Relaxed structures from a DFT study of the reaction Si-OH + HF → Si-F + H2O of one molecule with one Si-OH bond in amorphous SiO2 with one OH group to six Si (modelled as Si36O75H6)

They can include metastable forms, forms that only their symmetry keeps from distorting, and reference structures, such as a clean host or a free molecule. Many lattices were held, and may come from another functional. Learned potentials proposed many of the starting structures, and made any amorphous part.

A cell of the film with the gas or its products, at a minimum along the reaction's path (1 F, 7 H, 75 O and 36 Si atoms), relaxed in r2SCAN+rVV10:
119
Lattice="11.6697 0.0801 -0.1627 0.0801 11.7104 -0.3259 -0.1618 -0.3244 12.2447" pbc="T T T"
O 9.576 11.759 -0.379
O 7.955 6.965 -0.136
O 2.165 2.756 -0.005
O 1.641 8.433 0.092
Si 1.948 4.351 0.176
Si 1.708 1.25 0.294
F 10.151 9.133 0.262
O 0.122 1.146 0.407
Si 5.322 2.599 0.507
O 9.541 2.59 0.624
O 4.794 1.066 0.745
O 6.917 2.625 0.71
Si 10.296 1.163 0.812
H 10.751 9.619 0.854
Si 8.203 7.044 1.458
O 4.631 3.55 1.602
O 2.364 0.702 1.681
O 9.644 6.331 1.742
Si 1.343 8.513 1.683
O 2.204 4.679 1.752
O 0.351 9.819 1.866
O 4.335 10.603 1.858
Si 3.937 0.454 1.998
O 0.555 7.155 2.082
O 6.945 6.288 2.177
O 8.294 8.516 2.157
O 10.341 0.757 2.38
Si 3.622 4.459 2.482
O 5.263 8.294 2.636
O 2.653 8.728 2.595
H 0.387 10.406 2.637
O 4.339 5.871 2.712
Si 10.902 6.731 2.701
Si 4.112 9.385 2.898
Si 5.633 6.763 3.008
O 4.32 1.215 3.348
O 11.246 5.443 3.592
O 10.436 7.994 3.614
Si 9.01 8.765 3.601
O 11.039 2.853 3.826
Si 10.722 1.271 3.862
O 3.341 3.676 3.861
O 9.24 10.312 3.94
O 4.209 9.899 4.436
O 0.394 0.362 4.489
Si 3.838 2.267 4.461
Si 10.725 4.262 4.544
O 5.933 6.643 4.593
O 8.114 8.116 4.756
O 7.041 -0.027 4.949
O 9.524 1.024 4.923
O 9.136 4.393 4.918
Si 8.672 11.446 4.959
O 2.614 1.64 5.288
O 5.153 2.51 5.341
H 6.341 0.121 5.598
Si 7.033 7.29 5.585
Si 1.464 0.596 5.703
O 2.224 10.888 5.785
O 11.526 4.355 5.948
Si 3.766 10.373 5.921
Si 8.349 4.624 6.328
O 7.738 6.104 6.402
O 8.878 11.029 6.517
O 7.186 3.545 6.573
O 6.361 8.321 6.601
Si 5.609 3.239 6.693
O 4.594 -0.075 6.778
O 0.695 1.254 6.938
O 4.732 4.59 6.851
O 3.965 9.19 7.012
O 9.424 4.532 7.544
Si 11.047 4.554 7.483
O 2.465 5.764 7.694
Si 5.199 8.372 7.71
O 11.1 10.3 7.722
O 1.096 8.13 7.787
Si 9.807 11.28 7.815
O 5.347 2.199 7.902
Si 4.031 5.466 8.011
O 10.173 1.13 8.139
O 11.569 5.949 8.066
O 4.727 6.903 8.139
Si 4.769 0.73 8.209
Si -0.01 1.671 8.322
Si 1.307 6.638 8.402
O -0.048 3.261 8.521
Si 0.65 9.455 8.617
O 1.934 10.428 8.726
O 3.362 0.832 9.001
O 5.831 9.056 9.016
O 5.821 -0.059 9.13
H 8.271 5.615 9.127
O 9.055 11.004 9.205
O 4.181 4.579 9.34
O 0.813 1.084 9.562
O 7.445 5.846 9.574
Si 2.112 0.142 9.757
Si 5.84 10.416 9.871
O 1.631 6.828 9.991
O 0.226 9.024 10.133
O 4.475 10.366 10.715
O 7.993 1.444 10.793
O 7.117 10.637 10.839
Si 8.343 -0.153 10.91
Si 4.399 4.381 10.914
Si 0.685 7.713 10.98
Si 7.232 5.463 11.127
O 11.064 6.843 11.134
O 4.79 2.825 11.264
O 2.179 0.009 11.364
O 5.637 5.308 11.408
H 4.352 11.06 11.379
O 8.012 4.067 11.452
H 10.349 7.283 11.625
O 3.02 4.764 11.652
H -0.086 5.244 11.753
O 0.319 4.366 11.922
Si 8.041 2.554 11.994

A cell of the film with the gas or its products, at a minimum along the reaction's path (1 F, 7 H, 75 O and 36 Si atoms), relaxed in r2SCAN+rVV10:
119
Lattice="11.6697 0.0801 -0.1627 0.0801 11.7104 -0.3259 -0.1618 -0.3244 12.2447" pbc="T T T"
O 9.559 11.681 -0.35
O 7.964 6.943 -0.15
O 2.107 2.756 0.001
F 10.053 9.209 0.016
H 9.872 10.153 -0.047
O 1.559 8.51 0.124
Si 1.928 4.356 0.181
Si 1.7 1.236 0.291
O 0.111 1.073 0.382
Si 5.316 2.574 0.514
O 9.543 2.535 0.614
O 6.915 2.595 0.708
O 4.793 1.044 0.76
Si 10.308 1.123 0.835
Si 8.219 7.052 1.444
O 4.625 3.531 1.601
O 2.356 0.708 1.682
O 9.649 6.33 1.741
Si 1.292 8.586 1.729
O 2.202 4.68 1.753
O 4.317 10.593 1.872
Si 3.923 0.443 2.012
O 0.402 9.906 2.023
O 0.521 7.203 2.106
O 8.343 8.544 2.098
O 6.964 6.313 2.181
O 10.336 0.766 2.402
Si 3.623 4.459 2.475
O 2.671 8.671 2.584
O 4.356 5.866 2.675
Si 10.891 6.74 2.72
O 5.283 8.3 2.658
H 0.545 10.448 2.811
Si 4.098 9.363 2.902
Si 5.639 6.762 3.005
O 4.301 1.209 3.361
O 11.25 5.435 3.586
Si 8.998 8.786 3.575
O 10.382 7.95 3.681
Si 10.74 1.27 3.883
O 11.067 2.85 3.853
O 3.345 3.685 3.86
O 9.244 10.326 3.933
O 4.192 9.887 4.442
O 0.42 0.369 4.498
Si 3.84 2.279 4.467
Si 10.739 4.265 4.554
O 5.915 6.601 4.593
O 8.002 8.19 4.679
O 9.548 1.022 4.948
O 9.145 4.371 4.918
O 7.053 0.015 4.953
Si 8.678 11.451 4.962
O 2.627 1.664 5.322
O 5.165 2.524 5.333
H 6.343 0.092 5.605
Si 7.013 7.301 5.553
Si 1.477 0.614 5.72
O 2.235 10.909 5.811
Si 3.767 10.367 5.927
O 11.526 4.387 5.966
Si 8.355 4.649 6.316
O 7.797 6.152 6.351
O 8.867 11.025 6.523
O 7.169 3.601 6.58
O 6.333 8.301 6.595
Si 5.602 3.252 6.692
O 4.622 -0.095 6.782
O 0.683 1.27 6.941
O 4.694 4.582 6.858
O 3.948 9.184 7.022
O 9.413 4.551 7.548
Si 11.038 4.57 7.5
Si 5.182 8.359 7.71
O 11.108 10.305 7.697
O 2.444 5.754 7.759
O 1.086 8.125 7.801
Si 9.812 11.274 7.807
O 5.362 2.192 7.892
Si 4.016 5.456 8.034
O 11.555 5.953 8.114
Si 4.78 0.726 8.204
O 10.166 1.127 8.152
O 4.713 6.894 8.153
Si -0.019 1.678 8.328
O -0.071 3.265 8.532
Si 1.291 6.646 8.454
Si 0.641 9.456 8.618
O 1.927 10.425 8.738
O 3.362 0.825 8.981
O 5.829 9.052 9.005
H 8.252 5.545 9.118
O 5.819 -0.054 9.153
O 9.082 10.98 9.214
O 4.203 4.56 9.352
O 0.816 1.089 9.56
O 7.435 5.795 9.573
Si 2.114 0.145 9.75
Si 5.83 10.402 9.871
O 1.606 6.875 10.038
O 0.174 9.05 10.128
O 4.477 10.341 10.729
O 8.014 1.414 10.802
O 7.122 10.606 10.833
Si 8.335 -0.177 10.895
Si 4.398 4.354 10.926
Si 0.634 7.759 11.013
Si 7.232 5.431 11.132
O 11.031 6.85 11.128
O 4.782 2.793 11.269
O 2.2 0.022 11.357
O 5.642 5.27 11.433
H 4.343 11.034 11.391
O 8.022 4.039 11.461
H 10.239 7.268 11.501
O 3.012 4.739 11.647
H -0.102 5.273 11.767
O 0.303 4.394 11.934
Si 8.041 2.53 12.002

A cell of the film with the gas or its products, at a minimum along the reaction's path (1 F, 7 H, 75 O and 36 Si atoms), relaxed in r2SCAN+rVV10:
119
Lattice="11.6697 0.0801 -0.1627 0.0801 11.7104 -0.3259 -0.1618 -0.3244 12.2447" pbc="T T T"
O 8.061 6.913 -0.273
Si 1.918 4.419 0.048
O 1.476 8.604 0.051
Si 1.673 1.293 0.174
O 0.099 1.055 0.28
Si 5.321 2.61 0.385
O 9.546 2.534 0.473
O 4.796 1.084 0.626
O 6.917 2.643 0.592
Si 10.278 1.096 0.709
Si 8.258 7.053 1.329
O 4.613 3.575 1.455
O 2.358 0.805 1.563
O 2.193 4.712 1.623
O 9.641 6.291 1.735
Si 1.278 8.538 1.658
O 4.301 10.655 1.742
Si 3.921 0.507 1.884
O 8.443 8.578 1.891
O 6.945 6.404 2.034
O 0.527 7.158 2.038
F 0.332 9.75 2.069
O 10.312 0.789 2.29
Si 3.627 4.515 2.333
O 2.675 8.725 2.404
O 4.342 5.94 2.474
O 5.27 8.378 2.596
Si 10.89 6.742 2.69
Si 4.071 9.439 2.789
Si 5.616 6.822 2.867
O 4.308 1.28 3.226
Si 8.99 8.824 3.415
O 11.233 5.481 3.614
O 10.391 8.017 3.575
O 3.385 3.769 3.736
Si 10.671 1.306 3.776
O 10.947 2.903 3.756
O 9.186 10.358 3.801
Si 3.834 2.34 4.334
O 4.107 10.005 4.308
O 5.891 6.582 4.448
O 0.346 0.478 4.467
Si 10.658 4.288 4.518
O 7.956 8.176 4.455
H 0.727 8.743 4.694
O 6.972 -0.004 4.845
O 9.447 1.056 4.813
Si 8.605 11.472 4.834
O 9.063 4.441 4.865
O 1.503 8.24 4.982
O 2.596 1.749 5.164
O 5.148 2.549 5.226
Si 6.961 7.352 5.388
H 6.265 0.075 5.501
Si 1.435 0.741 5.634
Si 3.682 10.437 5.803
O 2.177 11.045 5.772
H 1.373 8.148 5.94
O 11.416 4.356 5.952
Si 8.259 4.739 6.248
O 7.742 6.259 6.269
O 6.248 8.4 6.363
O 8.822 11.028 6.39
O 7.053 3.725 6.524
Si 5.506 3.293 6.596
O 4.59 -0.061 6.664
O 4.519 4.572 6.735
O 0.714 1.452 6.876
O 3.862 9.242 6.889
O 9.291 4.611 7.505
Si 10.918 4.58 7.475
Si 5.123 8.417 7.515
O 11.07 10.309 7.551
Si 9.768 11.283 7.67
O 5.293 2.228 7.796
O 2.359 5.768 7.816
O 1.023 8.12 7.792
Si 3.957 5.498 7.93
O 4.666 6.933 7.914
O 10.14 1.128 7.987
Si 4.729 0.75 8.09
O 11.44 5.972 8.077
Si -0.068 1.722 8.248
O 11.457 3.373 8.382
Si 1.179 6.64 8.471
Si 0.564 9.491 8.55
O 1.866 10.422 8.694
O 5.795 9.075 8.818
O 3.3 0.833 8.851
O 5.764 -0.024 9.047
H 8.186 5.416 8.952
O 9.064 10.986 9.084
O 4.278 4.656 9.256
O 0.752 1.088 9.471
O 7.488 5.846 9.473
Si 2.069 0.168 9.651
Si 5.803 10.402 9.728
O 0.023 9.107 10.044
O 1.393 6.895 10.06
O 4.452 10.304 10.592
O 7.964 1.387 10.682
O 7.103 10.572 10.679
Si 8.328 -0.204 10.794
Si 4.426 4.402 10.826
Si 7.267 5.422 11.014
H 9.935 7.241 11.018
Si 0.468 7.864 10.992
O 4.786 2.833 11.139
O 2.205 0.075 11.256
O 8.038 4.015 11.29
H 4.298 10.989 11.257
O 5.681 5.294 11.36
O 10.828 7.138 11.371
O 3.02 4.78 11.518
H 11.526 5.471 11.713
O 0.308 4.535 11.796
O 9.378 11.359 11.769
Si 8.042 2.512 11.865
O 1.859 2.496 12.075

A cell of the film after the reaction, with the volatile product taken out (1 F, 5 H, 74 O and 36 Si atoms), relaxed in r2SCAN+rVV10:
116
Lattice="11.6697 0.0801 -0.1627 0.0801 11.7104 -0.3259 -0.1618 -0.3244 12.2447" pbc="T T T"
O 8.025 6.914 -0.28
Si 1.906 4.427 0.068
O 1.592 8.518 0.07
O 0.091 1.06 0.246
Si 1.664 1.306 0.162
Si 5.307 2.59 0.414
O 9.533 2.516 0.503
O 6.903 2.631 0.61
O 4.788 1.063 0.669
Si 10.284 1.083 0.709
Si 8.233 7.054 1.318
O 4.597 3.544 1.495
O 2.33 0.833 1.565
O 2.173 4.689 1.65
O 9.612 6.274 1.707
Si 1.26 8.528 1.659
O 4.21 10.638 1.764
Si 3.879 0.502 1.91
O 8.437 8.575 1.886
F 0.281 9.752 1.921
O 6.922 6.41 2.04
O 0.499 7.158 2.043
O 10.354 0.757 2.284
Si 3.604 4.482 2.363
O 4.322 5.905 2.512
O 5.198 8.354 2.548
O 2.579 8.741 2.552
Si 10.854 6.719 2.668
Si 4.027 9.427 2.819
Si 5.587 6.817 2.866
O 4.261 1.241 3.274
Si 8.985 8.819 3.413
O 11.239 5.45 3.565
O 10.352 7.962 3.588
O 11.028 2.866 3.733
Si 10.74 1.271 3.763
O 3.343 3.734 3.764
O 9.22 10.349 3.796
O 4.152 9.956 4.349
O 0.421 0.439 4.433
Si 3.818 2.32 4.378
O 7.907 8.226 4.442
Si 10.702 4.249 4.482
O 5.857 6.62 4.453
O 7.036 0.028 4.846
O 9.533 1.036 4.823
O 9.105 4.363 4.828
Si 8.666 11.468 4.839
O 5.152 2.555 5.235
O 2.614 1.732 5.261
Si 6.968 7.346 5.381
H 6.337 0.122 5.507
Si 1.455 0.683 5.651
Si 3.739 10.425 5.842
O 2.216 10.983 5.762
O 11.465 4.356 5.911
Si 8.306 4.704 6.202
O 7.797 6.224 6.173
O 6.297 8.34 6.435
O 8.863 11.025 6.397
O 7.097 3.699 6.502
Si 5.546 3.291 6.601
O 4.62 -0.058 6.696
O 4.587 4.588 6.76
O 0.667 1.342 6.88
O 3.917 9.222 6.914
Si 10.964 4.583 7.433
O 9.336 4.606 7.461
Si 5.161 8.391 7.571
O 11.083 10.324 7.616
Si 9.772 11.279 7.707
O 5.345 2.228 7.806
O 2.387 5.777 7.76
O 1.053 8.145 7.777
Si 3.972 5.488 7.951
O 11.479 5.976 8.036
O 4.688 6.921 8.003
Si 4.753 0.764 8.118
O 10.124 1.132 8.06
Si -0.072 1.705 8.256
O 11.498 3.369 8.333
Si 1.214 6.661 8.422
Si 0.618 9.503 8.551
O 1.907 10.462 8.661
O 3.318 0.881 8.86
O 5.828 9.076 8.859
H 8.197 5.38 8.958
O 5.759 -0.021 9.093
O 9.021 10.965 9.095
O 4.222 4.613 9.271
O 0.769 1.112 9.485
O 7.484 5.8 9.464
Si 2.089 0.196 9.65
Si 5.798 10.401 9.769
O 1.447 6.874 10.022
O 0.149 9.127 10.076
O 4.435 10.276 10.61
O 7.961 1.383 10.702
O 7.085 10.581 10.733
Si 8.315 -0.211 10.814
Si 4.404 4.383 10.843
H 10.038 7.276 10.946
Si 7.257 5.405 11.014
Si 0.572 7.852 10.988
O 4.758 2.815 11.173
O 2.222 0.089 11.257
O 8.033 4.007 11.32
O 5.67 5.275 11.346
H 4.24 10.959 11.266
O 10.898 7.176 11.374
O 3.02 4.79 11.561
H 11.534 5.504 11.722
O 0.3 4.558 11.819
O 9.381 11.345 11.775
Si 8.034 2.502 11.89
O 1.844 2.509 12.066

A cell of the film after the gas was taken out (6 H, 75 O and 36 Si atoms), relaxed in r2SCAN+rVV10:
117
Lattice="11.6697 0.0801 -0.1627 0.0801 11.7104 -0.3259 -0.1618 -0.3244 12.2447" pbc="T T T"
O 9.572 11.652 -0.368
O 8.061 6.894 -0.197
O 2.03 2.814 -0.082
Si 1.942 4.41 0.158
O 1.604 8.529 0.2
Si 1.699 1.284 0.259
O 0.128 1.033 0.36
Si 5.351 2.56 0.498
O 9.576 2.502 0.582
O 4.835 1.03 0.746
O 6.947 2.606 0.694
Si 10.316 1.066 0.804
Si 8.284 7.033 1.4
O 4.637 3.512 1.576
O 2.381 0.812 1.658
O 2.221 4.674 1.738
O 9.666 6.255 1.774
Si 1.279 8.571 1.798
O 4.254 10.607 1.851
Si 3.931 0.47 1.992
O 8.484 8.552 1.973
O 6.983 6.383 2.134
O 0.305 9.835 2.059
O 0.543 7.164 2.154
O 10.365 0.771 2.39
Si 3.652 4.458 2.446
O 4.383 5.872 2.598
O 5.258 8.327 2.632
O 2.638 8.702 2.671
Si 10.901 6.695 2.75
H 0.412 10.417 2.825
Si 4.082 9.393 2.909
Si 5.643 6.791 2.954
O 4.33 1.216 3.347
Si 9.024 8.793 3.502
O 11.28 5.404 3.623
O 10.36 7.897 3.705
O 3.39 3.704 3.844
Si 10.755 1.255 3.875
O 11.113 2.829 3.899
O 9.302 10.322 3.886
Si 3.855 2.285 4.449
O 4.22 9.935 4.436
O 0.424 0.34 4.499
O 5.906 6.598 4.544
O 7.915 8.258 4.53
Si 10.756 4.24 4.589
O 7.079 -0.048 4.928
O 9.555 1.01 4.936
O 9.155 4.321 4.921
Si 8.71 11.419 4.935
O 2.621 1.678 5.281
O 5.169 2.513 5.337
Si 7.012 7.338 5.468
H 6.377 0.069 5.581
Si 1.48 0.629 5.711
O 2.251 10.938 5.826
Si 3.784 10.398 5.922
O 11.509 4.411 6.016
O 7.874 6.221 6.234
Si 8.345 4.689 6.283
O 6.336 8.304 6.543
O 8.907 10.972 6.491
O 7.111 3.711 6.573
Si 5.568 3.272 6.69
O 4.646 -0.074 6.777
O 4.587 4.553 6.847
O 0.686 1.312 6.921
O 3.955 9.199 7
Si 10.992 4.576 7.541
O 9.363 4.582 7.554
Si 5.188 8.358 7.665
O 11.133 10.29 7.709
Si 9.818 11.239 7.799
O 5.394 2.204 7.896
O 2.401 5.731 7.9
O 1.093 8.105 7.902
Si 3.992 5.453 8.049
O 10.163 1.094 8.132
O 4.701 6.89 8.083
Si 4.8 0.739 8.203
O 11.499 5.947 8.198
Si -0.035 1.671 8.315
O 11.53 3.332 8.396
Si 1.24 6.629 8.568
Si 0.661 9.471 8.662
O 1.955 10.429 8.756
O 3.369 0.851 8.955
H 8.219 5.358 9.04
O 5.843 9.037 8.963
O 5.815 -0.061 9.155
O 9.075 10.938 9.193
O 4.281 4.578 9.36
O 0.818 1.082 9.536
O 7.509 5.781 9.549
Si 2.134 0.167 9.737
Si 5.838 10.376 9.852
O 1.484 6.867 10.16
O 0.183 9.117 10.186
Si 8.437 11.474 10.579
O 4.474 10.292 10.696
O 8.002 1.357 10.785
O 7.126 10.554 10.815
Si 4.446 4.352 10.933
H 10.072 7.248 11.035
Si 7.292 5.384 11.1
Si 0.601 7.851 11.119
O 2.246 0.074 11.345
O 4.8 2.782 11.257
O 8.071 3.985 11.396
O 5.707 5.245 11.444
H 4.318 10.976 11.361
O 10.925 7.161 11.48
O 3.058 4.757 11.641
O 0.337 4.545 11.914
Si 8.075 2.481 11.969
H -0.093 5.417 11.973

A cell of the film with the gas or its products, at a minimum along the reaction's path (1 F, 7 H, 75 O and 36 Si atoms), relaxed in r2SCAN+rVV10:
119
Lattice="12.1212 -0.1404 -0.359 -0.1419 11.7578 -0.3131 -0.3611 -0.3112 11.8695" pbc="T T T"
O 9.265 9.635 -0.249
O 7.985 0.853 -0.115
O 0.395 0.052 0.017
Si 1.915 0.569 0.203
O 10.5 1.478 0.25
Si 7.564 4.357 0.164
O 7.9 5.895 0.502
O 8.716 3.331 0.625
Si 2.183 3.625 0.74
Si 8.999 1.742 0.777
O 1.769 2.073 0.766
O 6.163 3.88 0.778
O 2.505 11.299 0.914
O 3.549 7.648 1.129
Si 9.704 9.304 1.27
O 3.65 3.674 1.387
O 11.316 9.312 1.353
O 1.185 4.604 1.56
O 9.292 7.797 1.68
Si 7.987 6.861 1.812
Si 5.073 4.17 1.918
O 6.757 7.925 1.91
O 5.005 5.747 2.176
O 0.271 7.06 2.222
O 8.891 1.284 2.313
O 9.06 10.403 2.255
Si 2.084 10.889 2.439
Si 3.923 6.897 2.512
O 1.592 9.351 2.612
Si 1.096 5.752 2.705
Si 0.156 8.606 2.694
O 5.776 10.215 2.878
O 1.012 0.124 3.128
O 8.077 5.832 3.057
O 2.568 6.272 3.109
O 5.563 3.364 3.205
Si 6.087 8.665 3.186
Si 9.277 0.079 3.333
O 3.326 11.074 3.422
O 4.67 7.928 3.511
O 11.643 8.513 3.829
O 10.783 0.284 3.881
Si 4.864 11.145 3.854
O 5.579 0.893 3.957
O 0.36 5.122 3.997
H 7.92 6.091 3.971
O 0.352 2.491 4.056
Si 0.201 0.895 4.273
O 3.354 2.254 4.26
Si 4.969 2.358 4.298
H 7.425 0.57 4.446
O 7.113 8.577 4.432
O 8.264 0.1 4.589
H 2.853 2.895 4.783
Si 0.208 3.835 4.94
F 4.055 5.211 4.915
O 10.863 3.647 5.275
Si 11.128 8.673 5.342
O 9.538 9.024 5.407
O 4.941 10.682 5.398
O 0.824 0.522 5.718
O 5.549 2.799 5.735
H 4.453 5.379 5.787
Si 8.005 8.642 5.761
H 5.789 10.563 5.851
O 1.381 3.899 6.076
O 11.377 7.289 6.145
O 7.936 7.131 6.361
O -0.128 9.96 6.428
Si 10.386 3.985 6.778
O 8.943 4.719 6.782
O 7.328 9.688 6.827
Si 0.37 11.453 6.751
Si 4.94 3.357 7.102
O 4.956 5.005 7.155
O 3.409 2.837 7.27
O 11.516 4.989 7.398
O 11.448 0.278 7.545
Si 1.941 3.489 7.544
Si 8.474 6.115 7.491
H 5.709 5.44 7.615
Si 11.31 6.579 7.597
O 1.723 11.492 7.64
O 10.364 2.67 7.707
O 0.888 2.481 8.24
O 9.798 6.737 8.201
Si 11.558 1.725 8.259
O 5.914 2.846 8.272
O 7.226 5.859 8.49
Si 7.195 9.79 8.453
O 2.223 4.685 8.61
O 3.63 10.309 8.939
O 0.285 7.298 8.964
O 5.877 8.991 8.983
O 8.525 9.08 9.047
O 7.029 11.334 8.975
Si 2.144 10.906 9.078
H 7.288 5.217 9.228
O 1.045 9.774 9.412
O 11.401 1.548 9.853
Si 5.654 2.998 9.853
Si 4.702 9.61 9.927
O 9.858 11.083 9.882
O 4.272 3.79 10.086
Si 2.866 4.604 10.097
Si 0.373 8.477 10.072
O 10.976 8.665 10.15
Si 9.602 9.512 10.176
O 5.624 1.503 10.443
O 6.928 3.88 10.42
O 2.279 0.23 10.614
Si 6.501 0.164 10.673
O 3.129 6.082 10.66
O 3.95 8.518 10.815
Si 10.916 0.433 10.92
O 5.379 10.74 10.889
O 1.846 3.82 11.073
O 1.348 7.965 11.258
Si 2.893 7.475 11.435

A cell of the film with the gas or its products, at a minimum along the reaction's path (1 F, 7 H, 75 O and 36 Si atoms), relaxed in r2SCAN+rVV10:
119
Lattice="12.1212 -0.1404 -0.359 -0.1419 11.7578 -0.3131 -0.3611 -0.3112 11.8695" pbc="T T T"
O 9.241 9.684 -0.209
O 7.906 0.888 -0.122
O 0.351 0.032 0.006
Si 1.865 0.562 0.192
O 10.456 1.439 0.229
Si 7.551 4.33 0.206
O 8.731 3.32 0.63
O 7.859 5.866 0.559
O 1.709 2.073 0.736
Si 2.14 3.62 0.712
Si 8.966 1.722 0.769
O 6.197 3.782 0.876
O 2.462 11.31 0.916
O 3.38 7.622 1.172
O 3.638 3.636 1.284
Si 9.698 9.28 1.288
O 11.314 9.281 1.362
O 1.201 4.601 1.591
O 9.295 7.762 1.645
Si 5.017 4.164 1.887
Si 7.991 6.838 1.867
O 6.758 7.9 1.95
O 4.973 5.758 2.05
O 0.383 7.072 2.246
O 8.873 1.235 2.299
O 9.063 10.355 2.31
Si 2.05 10.926 2.449
Si 3.897 6.878 2.507
Si 0.156 8.602 2.725
O 1.567 9.398 2.683
Si 1.135 5.733 2.754
O 5.73 10.193 2.828
O 0.98 0.173 3.118
O 8.17 5.937 3.186
O 2.64 6.149 3.222
Si 6.063 8.654 3.199
Si 9.252 0.051 3.346
O 5.343 3.45 3.275
O 3.302 11.139 3.421
O 4.631 7.93 3.483
O 5.576 0.908 3.844
H 7.454 5.795 3.832
O 11.594 8.463 3.837
Si 4.862 11.16 3.793
O 10.752 0.273 3.918
O 0.325 5.141 4.011
O 0.283 2.516 4.069
Si 0.154 0.922 4.27
O 3.269 2.258 4.286
Si 4.888 2.31 4.287
H 7.405 0.601 4.432
O 7.044 8.653 4.473
O 8.222 0.099 4.588
F 5.963 5.801 4.74
H 2.816 1.764 4.984
Si 0.162 3.859 4.96
O 10.808 3.677 5.28
Si 11.077 8.687 5.344
O 9.494 9.057 5.411
O 4.951 10.769 5.357
H 5.553 5.509 5.579
O 0.856 0.565 5.695
O 5.484 2.676 5.739
Si 7.962 8.665 5.781
H 5.797 10.603 5.801
O 1.304 3.953 6.113
O 11.325 7.341 6.206
O 7.903 7.186 6.426
O -0.154 10.004 6.357
Si 0.359 11.479 6.719
Si 10.331 4.01 6.785
O 8.885 4.734 6.812
O 4.986 5.019 6.886
O 7.289 9.72 6.851
Si 4.889 3.376 7.046
O 3.361 2.869 7.268
O 11.463 5.01 7.409
O 11.436 0.314 7.498
H 5.584 5.451 7.539
Si 8.415 6.132 7.521
Si 1.895 3.532 7.551
Si 11.249 6.593 7.637
O 1.709 11.498 7.617
O 10.332 2.687 7.708
Si 11.531 1.745 8.248
O 0.866 2.51 8.266
O 5.848 2.981 8.271
O 9.742 6.73 8.253
O 7.15 5.87 8.503
Si 7.133 9.798 8.472
O 2.205 4.728 8.607
O 0.234 7.287 9.012
O 5.813 9.005 9.009
O 3.519 10.213 8.97
O 6.971 11.346 8.983
O 8.443 9.07 9.093
Si 2.067 10.888 9.066
H 7.223 5.238 9.245
O 0.898 9.812 9.354
O 11.369 1.53 9.837
O 9.817 11.07 9.847
Si 5.595 3.05 9.858
Si 4.64 9.605 9.965
O 4.223 3.85 10.131
Si 2.803 4.643 10.11
Si 0.3 8.506 10.074
O 10.904 8.652 10.173
Si 9.54 9.513 10.193
O 5.557 1.533 10.389
O 6.873 3.889 10.467
O 2.229 0.211 10.602
Si 6.428 0.196 10.659
O 3.037 6.125 10.671
Si 10.876 0.411 10.895
O 3.956 8.52 10.921
O 5.288 10.79 10.879
O 1.764 3.845 11.054
O 1.315 8.074 11.254
Si 2.826 7.51 11.467

A cell of the film with the gas or its products, at a minimum along the reaction's path (1 F, 7 H, 75 O and 36 Si atoms), relaxed in r2SCAN+rVV10:
119
Lattice="12.1212 -0.1404 -0.359 -0.1419 11.7578 -0.3131 -0.3611 -0.3112 11.8695" pbc="T T T"
O 7.877 0.922 -0.262
O 9.256 9.558 -0.255
Si 1.912 0.519 0.145
Si 7.592 4.291 0.141
O 10.454 1.328 0.216
O 8.788 3.285 0.535
O 7.921 5.822 0.506
Si 8.952 1.677 0.68
O 1.754 2.028 0.688
Si 2.21 3.569 0.677
O 6.268 3.729 0.86
O 2.514 11.287 0.885
O 3.489 7.728 1.174
Si 9.738 9.216 1.249
O 3.706 3.549 1.272
O 11.352 9.227 1.3
O 1.28 4.545 1.579
O 9.347 7.708 1.677
Si 8.024 6.793 1.801
Si 5.075 4.129 1.855
O 6.813 7.88 1.857
O 4.998 5.729 1.951
O 8.795 1.177 2.204
O 0.443 7.024 2.178
O 9.103 10.315 2.245
Si 2.09 10.901 2.412
Si 3.966 6.869 2.453
O 1.605 9.372 2.625
Si 1.205 5.698 2.715
Si 0.211 8.555 2.654
O 5.759 10.136 2.754
O 1.028 0.155 3.093
O 8.061 5.784 3.065
Si 6.14 8.615 3.13
O 2.702 6.154 3.164
Si 9.259 0.024 3.252
O 5.39 3.494 3.298
O 3.341 11.087 3.397
O 4.768 7.814 3.496
O 5.589 0.888 3.664
Si 4.916 11.142 3.701
O 10.76 0.298 3.793
O 11.66 8.409 3.769
O 0.308 2.518 4.028
O 0.412 5.132 3.999
H 7.986 6.064 3.985
Si 0.169 0.922 4.21
O 3.294 2.244 4.197
Si 4.917 2.265 4.205
H 7.469 0.611 4.401
O 7.178 8.602 4.364
O 8.246 0.042 4.514
H 2.837 1.725 4.874
Si 0.211 3.848 4.942
O 10.847 3.701 5.255
Si 11.193 8.621 5.29
O 5.07 10.802 5.272
O 9.599 8.937 5.382
O 0.831 0.574 5.655
O 5.474 2.454 5.716
Si 8.049 8.603 5.711
H 5.934 10.67 5.69
O 1.331 3.896 6.118
O 11.54 7.282 6.13
F 4.556 4.783 6.285
O 7.929 7.095 6.3
O -0.091 9.981 6.279
Si 0.375 11.463 6.672
Si 10.376 3.988 6.774
O 8.932 4.717 6.829
O 7.386 9.658 6.769
Si 4.783 3.316 6.877
O 3.333 2.717 7.287
O 11.513 4.969 7.418
O 11.439 0.259 7.469
Si 8.495 6.149 7.486
Si 1.899 3.459 7.567
H 4.249 6.317 7.584
Si 11.374 6.571 7.575
O 1.727 11.494 7.562
O 10.345 2.642 7.661
O 5.795 3.374 8.116
O 9.851 6.817 8.089
Si 11.52 1.686 8.229
O 0.854 2.462 8.281
Si 7.209 9.767 8.389
O 4.477 6.49 8.507
H 5.444 6.589 8.507
O 2.247 4.67 8.593
O 7.336 6.015 8.59
O 7.078 11.328 8.848
O 5.867 9.014 8.91
O 3.486 10.1 8.87
O 0.328 7.244 8.996
O 8.487 9.01 9.036
Si 2.07 10.841 8.997
H 7.336 5.301 9.255
O 0.854 9.808 9.268
Si 5.626 3.158 9.707
O 11.333 1.469 9.813
Si 4.664 9.58 9.848
O 9.852 10.978 9.835
O 5.665 1.577 10.033
Si 0.353 8.487 10.037
Si 2.85 4.647 10.103
O 4.256 3.839 10.185
O 10.946 8.568 10.15
Si 9.575 9.418 10.157
O 6.912 3.908 10.402
Si 6.458 0.231 10.455
O 2.272 0.141 10.554
O 5.272 10.861 10.667
O 2.975 6.086 10.791
Si 10.895 0.334 10.876
O 4.058 8.507 10.875
O 1.817 3.791 11.024
O 1.406 8.155 11.217
Si 2.899 7.542 11.455
O -0.107 11.434 11.53
